Relaxed structures: Fm-3m Fe3Si(110) on Fm-3m Au(110)

1 cell of Fe3Si(110) on 2 of Au(110), with [1-10] along [001]; the film is strained by +3.7% and +3.7% in the plane and −4.0% along its normal. The learned potential PET-MAD placed the film on the substrate, for up to three pairs of terminations. DFT then relaxed up to 6 Å on each side of the interface, with the rest of the substrate held and the rest of the film rigid, and the same atoms of each slab alone.

The interface (16 Au, 18 Fe and 6 Si atoms), relaxed in r2SCAN+rVV10:
40
Lattice="0 4.1116 0 -5.8147 0 0 0 0 35.84" pbc="T T F"
Au -4.355 2.052 7.061
Au -1.448 2.052 7.061
Au -5.81 4.108 8.319
Au -2.903 4.108 8.319
Au -4.357 2.054 9.903
Au -1.45 2.054 9.903
Au -5.813 0.001 11.318
Au -2.906 0.001 11.318
Au -4.362 2.062 12.782
Au -1.451 2.062 12.781
Au -5.813 0.007 14.241
Au -2.906 0.013 14.217
Au -4.357 2.066 15.715
Au -1.453 2.066 15.715
Au -5.812 0.121 17.132
Au -2.905 4.063 17.093
Fe -4.396 3.28 19.136
Fe -1.414 3.28 19.136
Si -5.812 1.268 19.344
Fe -2.905 1.317 19.299
Fe -4.347 1.324 21.174
Fe -1.462 1.324 21.174
Fe -5.812 3.366 21.156
Si -2.905 3.393 21.155
Si -5.812 1.327 23.097
Fe -2.905 1.328 23.106
Fe -4.35 3.383 23.086
Fe -1.459 3.383 23.086
Fe -4.358 1.327 25.023
Fe -1.451 1.327 25.023
Fe -5.812 3.383 25.023
Si -2.905 3.383 25.023
Si -5.812 1.327 26.926
Fe -2.905 1.327 26.926
Fe -4.358 3.383 26.926
Fe -1.451 3.383 26.926
Fe -4.358 1.327 28.828
Fe -1.451 1.327 28.828
Fe -5.812 3.383 28.828
Si -2.905 3.383 28.828

The strained slab of Fm-3m Fe3Si(110) alone (18 Fe and 6 Si atoms), relaxed in r2SCAN+rVV10:
24
Lattice="0 4.1116 0 -5.8147 0 0 0 0 23.04" pbc="T T F"
Fe -4.384 3.656 6.578
Fe -1.403 3.656 6.578
Si -5.801 1.6 6.652
Fe -2.894 1.6 6.737
Fe -4.356 1.6 8.591
Fe -1.431 1.6 8.59
Fe -5.801 3.655 8.603
Si -2.894 3.656 8.597
Si -5.801 1.599 10.527
Fe -2.893 1.599 10.53
Fe -4.326 3.654 10.536
Fe -1.461 3.655 10.535
Fe -4.347 1.597 12.471
Fe -1.44 1.597 12.471
Fe -5.801 3.652 12.471
Si -2.893 3.652 12.471
Si -5.801 1.597 14.374
Fe -2.893 1.597 14.374
Fe -4.347 3.652 14.374
Fe -1.44 3.652 14.374
Fe -4.347 1.597 16.277
Fe -1.44 1.597 16.277
Fe -5.801 3.652 16.277
Si -2.893 3.652 16.277
